Relaxed crystal structures

HfTaC2 (R-3m), relaxed in PBEsol:
{"group": "R-3m", "cell": {"a": 3.189, "c": 15.686}, "sites": [["Hf", "3a", 0, 0, 0], ["Ta", "3b", 0, 0, 0.5], ["C", "6c", 0, 0, 0.2469]]}

HfTa3B8 (P6/mmm), relaxed in r2SCAN:
{"group": "P6/mmm", "cell": {"a": 6.201, "c": 3.343}, "sites": [["Hf", "1a", 0, 0, 0], ["Ta", "3f", 0.5, 0, 0], ["B", "2d", "1/3", "2/3", 0.5], ["B", "6m", 0.1675, 0.335, 0.5]]}

TaNbN2 (P-6m2), relaxed in r2SCAN:
{"group": "P-6m2", "cell": {"a": 2.944, "c": 5.763}, "sites": [["Ta", "1a", 0, 0, 0], ["Nb", "1b", 0, 0, 0.5], ["N", "2h", "1/3", "2/3", 0.2478]]}

HfTa2C3 (Immm), relaxed in r2SCAN:
{"group": "Immm", "cell": {"a": 3.192, "b": 9.583, "c": 4.511}, "sites": [["Hf", "2a", 0, 0, 0], ["Ta", "4g", 0, 0.3349, 0], ["C", "2c", 0.5, 0.5, 0], ["C", "4h", 0, 0.3298, 0.5]]}

Ta2NbN3 (P-62m), relaxed in r2SCAN:
{"group": "P-62m", "cell": {"a": 5.209, "c": 2.903}, "sites": [["Nb", "1a", 0, 0, 0], ["Ta", "2d", "1/3", "2/3", 0.5], ["N", "3f", 0.3949, 0, 0]]}

Ta2VN3 (P-62m), relaxed in r2SCAN:
{"group": "P-62m", "cell": {"a": 5.106, "c": 2.876}, "sites": [["V", "1a", 0, 0, 0], ["Ta", "2d", "1/3", "2/3", 0.5], ["N", "3f", 0.3777, 0, 0]]}

HfTaC2 (Fd-3m), relaxed in r2SCAN:
{"group": "Fd-3m", "origin": 2, "cell": {"a": 9.087}, "sites": [["Hf", "16c", 0, 0, 0], ["Ta", "16d", 0.5, 0.5, 0.5], ["C", "32e", 0.2532, 0.2532, 0.2532]]}

HfTaC2 (I41/amd), relaxed in r2SCAN:
{"group": "I4_1/amd", "origin": 2, "cell": {"a": 4.538, "c": 9.102}, "sites": [["Hf", "4a", 0, 0.75, 0.125], ["Ta", "4b", 0, 0.25, 0.375], ["C", "8e", 0, 0.25, 0.1271]]}
